Relaxed surfaces of Ni6SiGe (P4/mmm)

Miller indices refer to the conventional cell with roughly a = 3.5 Å, c = 7.0 Å. A slab's termination, or an adsorbate's site, needn't be the most stable one. Unless it was free, the lattice is the bulk crystal's, which may come from another functional.

A (112) slab (5 Ge, 30 Ni and 5 Si atoms), relaxed in RPBE:
40
Lattice="5.0509 0 0 0 8.749 0 0 0 22.2887" pbc="T T F"
Ge 2.525 2.918 6.916
Ni 1.246 0.683 7.029
Ni 3.805 0.683 7.029
Ni 0 2.918 7.05
Ni 1.263 5.155 7.074
Ni 3.788 5.155 7.074
Si 0 7.286 7.078
Ni 2.525 7.275 7.051
Ge 0 1.467 9.071
Ni 2.525 1.469 9.072
Ni 1.268 3.688 9.106
Ni 3.783 3.688 9.106
Ni 0 5.826 9.096
Si 2.525 5.825 9.076
Ni 1.268 7.977 9.067
Ni 3.783 7.977 9.067
Ni 0 0.001 11.144
Ge 2.525 0.001 11.144
Si 0 4.375 11.144
Ni 2.525 4.375 11.144
Ni 1.263 6.517 11.121
Ni 3.788 6.517 11.121
Ni 1.263 2.233 11.168
Ni 3.788 2.233 11.168
Ni 1.268 0.773 13.222
Ni 3.783 0.773 13.222
Ni 0 2.925 13.193
Si 2.525 2.925 13.213
Ni 1.268 5.062 13.182
Ni 3.783 5.062 13.182
Ge 0 7.284 13.217
Ni 2.525 7.281 13.217
Si 0 1.464 15.211
Ni 2.525 1.475 15.238
Ni 1.263 3.595 15.215
Ni 3.788 3.595 15.215
Ni 0 5.832 15.239
Ni 1.246 8.067 15.26
Ni 3.805 8.067 15.26
Ge 2.525 5.833 15.372

A (112) slab with H added as an adsorbate (10 Ge, 1 H, 60 Ni and 10 Si atoms), relaxed in RPBE with the first 48 atoms held:
81
Lattice="-10.1017 0 0 -5.0509 -8.749 0 0 0 22.2887" pbc="T T F"
Ge -12.627 -5.831 5.666
Ge -7.576 -5.831 5.666
Ni -13.907 -8.066 5.779
Ni -11.348 -8.066 5.779
Ni -8.856 -8.066 5.779
Ni -6.297 -8.066 5.779
Ni -10.102 -5.831 5.8
Ni -5.051 -5.831 5.8
Ni -11.365 -3.594 5.824
Ni -8.839 -3.594 5.824
Ni -6.314 -3.594 5.824
Ni -3.788 -3.594 5.824
Si -10.102 -1.463 5.828
Ni -7.576 -1.474 5.801
Si -5.051 -1.463 5.828
Ni -2.525 -1.474 5.801
Ni -12.627 -7.28 7.822
Ge -10.102 -7.282 7.821
Ni -7.576 -7.28 7.822
Ge -5.051 -7.282 7.821
Ni -10.102 -2.923 7.846
Si -7.576 -2.924 7.826
Ni -5.051 -2.923 7.846
Si -2.525 -2.924 7.826
Ni -8.834 -0.772 7.817
Ni -6.319 -0.772 7.817
Ni -3.783 -0.772 7.817
Ni -1.268 -0.772 7.817
Ni -11.37 -5.061 7.856
Ni -8.834 -5.061 7.856
Ni -6.319 -5.061 7.856
Ni -3.783 -5.061 7.856
Ni -11.365 -6.516 9.918
Ni -8.838 -6.516 9.918
Ni -6.314 -6.516 9.918
Ni -3.788 -6.516 9.918
Si -10.102 -4.374 9.894
Ni -7.576 -4.374 9.894
Si -5.051 -4.374 9.894
Ni -2.525 -4.374 9.894
Ni -11.365 -2.232 9.871
Ni -8.838 -2.232 9.871
Ni -6.314 -2.232 9.871
Ni -3.788 -2.232 9.871
Ge -7.576 0.001 9.894
Ni -5.051 0.001 9.894
Ge -2.525 0.001 9.894
Ni 0 0.001 9.894
Ni -10.102 -5.827 11.938
Ni -5.051 -5.824 11.94
Ni -11.368 -3.69 11.926
Ni -8.836 -3.69 11.926
Ni -6.314 -3.68 11.941
Ni -3.788 -3.68 11.941
Ni -13.885 -7.976 11.968
Ni -11.369 -7.984 11.978
Ni -8.835 -7.984 11.978
Ni -6.318 -7.976 11.968
Si -12.629 -5.825 11.955
Si -7.575 -5.825 11.955
Ge -10.102 -1.465 11.959
Ni -7.571 -1.466 11.973
Ge -5.051 -1.464 11.976
Ni -2.531 -1.466 11.973
Si -10.102 -7.275 13.946
Ni -12.635 -7.276 13.981
Ni -7.569 -7.276 13.981
Si -5.051 -7.286 13.96
Ni -11.366 -5.16 13.956
Ni -8.838 -5.16 13.956
Ni -6.309 -5.154 13.961
Ni -3.792 -5.154 13.961
Ni -10.102 -2.918 13.98
Ni -5.051 -2.898 14.046
Ni -8.857 -0.68 14.003
Ni -1.245 -0.68 14.003
Ge -7.598 -2.933 14.096
Ge -2.504 -2.933 14.096
Ni -6.291 -0.686 14.061
Ni -3.811 -0.686 14.061
H -5.051 -1.444 14.988

A (112) slab with H added as an adsorbate (10 Ge, 1 H, 60 Ni and 10 Si atoms), relaxed in RPBE with the first 48 atoms held:
81
Lattice="-10.1017 0 0 -5.0509 -8.749 0 0 0 22.2887" pbc="T T F"
Ge -12.627 -5.831 5.666
Ge -7.576 -5.831 5.666
Ni -13.907 -8.066 5.779
Ni -11.348 -8.066 5.779
Ni -8.856 -8.066 5.779
Ni -6.297 -8.066 5.779
Ni -10.102 -5.831 5.8
Ni -5.051 -5.831 5.8
Ni -11.365 -3.594 5.824
Ni -8.839 -3.594 5.824
Ni -6.314 -3.594 5.824
Ni -3.788 -3.594 5.824
Si -10.102 -1.463 5.828
Ni -7.576 -1.474 5.801
Si -5.051 -1.463 5.828
Ni -2.525 -1.474 5.801
Ni -12.627 -7.28 7.822
Ge -10.102 -7.282 7.821
Ni -7.576 -7.28 7.822
Ge -5.051 -7.282 7.821
Ni -10.102 -2.923 7.846
Si -7.576 -2.924 7.826
Ni -5.051 -2.923 7.846
Si -2.525 -2.924 7.826
Ni -8.834 -0.772 7.817
Ni -6.319 -0.772 7.817
Ni -3.783 -0.772 7.817
Ni -1.268 -0.772 7.817
Ni -11.37 -5.061 7.856
Ni -8.834 -5.061 7.856
Ni -6.319 -5.061 7.856
Ni -3.783 -5.061 7.856
Ni -11.365 -6.516 9.918
Ni -8.838 -6.516 9.918
Ni -6.314 -6.516 9.918
Ni -3.788 -6.516 9.918
Si -10.102 -4.374 9.894
Ni -7.576 -4.374 9.894
Si -5.051 -4.374 9.894
Ni -2.525 -4.374 9.894
Ni -11.365 -2.232 9.871
Ni -8.838 -2.232 9.871
Ni -6.314 -2.232 9.871
Ni -3.788 -2.232 9.871
Ge -7.576 0.001 9.894
Ni -5.051 0.001 9.894
Ge -2.525 0.001 9.894
Ni 0 0.001 9.894
Ni -11.369 -3.688 11.928
Ni -8.831 -3.692 11.941
Ni -6.321 -3.692 11.941
Ni -3.784 -3.688 11.928
Ni -13.884 -7.974 11.965
Ni -11.37 -7.974 11.965
Ni -8.829 -7.974 11.977
Ni -6.324 -7.974 11.977
Si -12.627 -5.823 11.954
Ni -10.093 -5.823 11.95
Si -7.576 -5.825 11.974
Ni -5.059 -5.823 11.95
Ge -10.102 -1.466 11.958
Ni -7.576 -1.462 11.958
Ge -5.051 -1.466 11.958
Ni -2.525 -1.47 11.962
Si -10.113 -7.29 13.944
Si -5.04 -7.29 13.944
Ni -12.627 -7.268 13.977
Ni -7.576 -7.27 14.034
Ni -8.829 -5.159 14.016
Ni -6.324 -5.159 14.016
Ni -11.366 -5.146 13.958
Ni -3.787 -5.146 13.958
Ni -10.106 -2.918 13.982
Ni -5.047 -2.918 13.982
Ni -8.86 -0.678 14
Ni -6.293 -0.678 14
Ni -3.801 -0.69 14.001
Ni -1.25 -0.69 14.001
Ge -7.576 -2.888 14.096
Ge -2.525 -2.916 14.121
H -7.576 -5.845 14.991

A (112) slab with CO added as an adsorbate (1 C, 10 Ge, 60 Ni, 1 O and 10 Si atoms), relaxed in RPBE with the first 48 atoms held:
82
Lattice="-10.1017 0 0 -5.0509 -8.749 0 0 0 22.2887" pbc="T T F"
Ge -12.627 -5.831 5.666
Ge -7.576 -5.831 5.666
Ni -13.907 -8.066 5.779
Ni -11.348 -8.066 5.779
Ni -8.856 -8.066 5.779
Ni -6.297 -8.066 5.779
Ni -10.102 -5.831 5.8
Ni -5.051 -5.831 5.8
Ni -11.365 -3.594 5.824
Ni -8.839 -3.594 5.824
Ni -6.314 -3.594 5.824
Ni -3.788 -3.594 5.824
Si -10.102 -1.463 5.828
Ni -7.576 -1.474 5.801
Si -5.051 -1.463 5.828
Ni -2.525 -1.474 5.801
Ni -12.627 -7.28 7.822
Ge -10.102 -7.282 7.821
Ni -7.576 -7.28 7.822
Ge -5.051 -7.282 7.821
Ni -10.102 -2.923 7.846
Si -7.576 -2.924 7.826
Ni -5.051 -2.923 7.846
Si -2.525 -2.924 7.826
Ni -8.834 -0.772 7.817
Ni -6.319 -0.772 7.817
Ni -3.783 -0.772 7.817
Ni -1.268 -0.772 7.817
Ni -11.37 -5.061 7.856
Ni -8.834 -5.061 7.856
Ni -6.319 -5.061 7.856
Ni -3.783 -5.061 7.856
Ni -11.365 -6.516 9.918
Ni -8.838 -6.516 9.918
Ni -6.314 -6.516 9.918
Ni -3.788 -6.516 9.918
Si -10.102 -4.374 9.894
Ni -7.576 -4.374 9.894
Si -5.051 -4.374 9.894
Ni -2.525 -4.374 9.894
Ni -11.365 -2.232 9.871
Ni -8.838 -2.232 9.871
Ni -6.314 -2.232 9.871
Ni -3.788 -2.232 9.871
Ge -7.576 0.001 9.894
Ni -5.051 0.001 9.894
Ge -2.525 0.001 9.894
Ni 0 0.001 9.894
Ni -10.102 -5.824 11.932
Ni -5.051 -5.822 11.942
Ni -11.366 -3.69 11.921
Ni -8.838 -3.69 11.921
Ni -6.311 -3.674 11.948
Ni -3.79 -3.674 11.948
Ni -13.883 -7.977 11.969
Ni -11.363 -7.99 11.985
Ni -8.84 -7.99 11.985
Ni -6.321 -7.978 11.969
Si -12.632 -5.826 11.951
Si -7.571 -5.826 11.951
Ge -10.102 -1.461 11.956
Ni -7.561 -1.467 11.983
Ge -5.051 -1.465 11.968
Ni -2.541 -1.467 11.983
Si -10.102 -7.24 13.929
Ni -12.634 -7.274 13.986
Ni -7.569 -7.274 13.986
Si -5.051 -7.287 13.96
Ni -11.367 -5.163 13.955
Ni -8.836 -5.163 13.955
Ni -6.31 -5.151 13.967
Ni -3.792 -5.151 13.967
Ni -10.102 -2.915 13.979
Ni -8.857 -0.683 14.009
Ni -1.245 -0.683 14.009
Ge -7.629 -2.956 14.08
Ge -2.472 -2.956 14.079
Ni -5.051 -2.886 14.089
Ni -6.287 -0.686 14.109
Ni -3.816 -0.685 14.109
C -5.051 -1.431 15.437
O -5.051 -1.457 16.627

A (112) slab with CO added as an adsorbate (1 C, 10 Ge, 60 Ni, 1 O and 10 Si atoms), relaxed in RPBE with the first 48 atoms held:
82
Lattice="-10.1017 0 0 -5.0509 -8.749 0 0 0 22.2887" pbc="T T F"
Ge -12.627 -5.831 5.666
Ge -7.576 -5.831 5.666
Ni -13.907 -8.066 5.779
Ni -11.348 -8.066 5.779
Ni -8.856 -8.066 5.779
Ni -6.297 -8.066 5.779
Ni -10.102 -5.831 5.8
Ni -5.051 -5.831 5.8
Ni -11.365 -3.594 5.824
Ni -8.839 -3.594 5.824
Ni -6.314 -3.594 5.824
Ni -3.788 -3.594 5.824
Si -10.102 -1.463 5.828
Ni -7.576 -1.474 5.801
Si -5.051 -1.463 5.828
Ni -2.525 -1.474 5.801
Ni -12.627 -7.28 7.822
Ge -10.102 -7.282 7.821
Ni -7.576 -7.28 7.822
Ge -5.051 -7.282 7.821
Ni -10.102 -2.923 7.846
Si -7.576 -2.924 7.826
Ni -5.051 -2.923 7.846
Si -2.525 -2.924 7.826
Ni -8.834 -0.772 7.817
Ni -6.319 -0.772 7.817
Ni -3.783 -0.772 7.817
Ni -1.268 -0.772 7.817
Ni -11.37 -5.061 7.856
Ni -8.834 -5.061 7.856
Ni -6.319 -5.061 7.856
Ni -3.783 -5.061 7.856
Ni -11.365 -6.516 9.918
Ni -8.838 -6.516 9.918
Ni -6.314 -6.516 9.918
Ni -3.788 -6.516 9.918
Si -10.102 -4.374 9.894
Ni -7.576 -4.374 9.894
Si -5.051 -4.374 9.894
Ni -2.525 -4.374 9.894
Ni -11.365 -2.232 9.871
Ni -8.838 -2.232 9.871
Ni -6.314 -2.232 9.871
Ni -3.788 -2.232 9.871
Ge -7.576 0.001 9.894
Ni -5.051 0.001 9.894
Ge -2.525 0.001 9.894
Ni 0 0.001 9.894
Ni -8.837 -3.689 11.929
Ni -6.316 -3.689 11.929
Ni -13.877 -7.965 11.987
Ni -11.377 -7.965 11.987
Ni -8.831 -7.978 11.957
Ni -6.322 -7.978 11.957
Si -12.627 -5.825 11.96
Ni -10.117 -5.825 11.958
Si -7.576 -5.819 11.95
Ni -5.037 -5.825 11.958
Ni -11.378 -3.698 11.951
Ni -3.775 -3.698 11.951
Ge -10.098 -1.469 11.956
Ni -7.577 -1.466 11.962
Ge -5.054 -1.469 11.956
Ni -2.526 -1.46 11.951
Si -10.056 -7.305 13.93
Si -5.097 -7.305 13.93
Ni -7.576 -7.265 13.973
Ni -8.838 -5.146 13.963
Ni -6.316 -5.145 13.963
Ni -10.1 -2.918 13.988
Ni -5.052 -2.918 13.988
Ni -8.854 -0.69 14.005
Ni -6.299 -0.69 14.005
Ni -3.811 -0.678 13.998
Ni -1.24 -0.678 13.998
Ni -12.627 -7.273 14.08
Ni -11.378 -5.163 14.057
Ni -3.776 -5.164 14.056
Ge -7.576 -2.915 14.123
Ge -2.526 -2.846 14.083
C -12.627 -5.851 15.422
O -12.628 -5.827 16.611
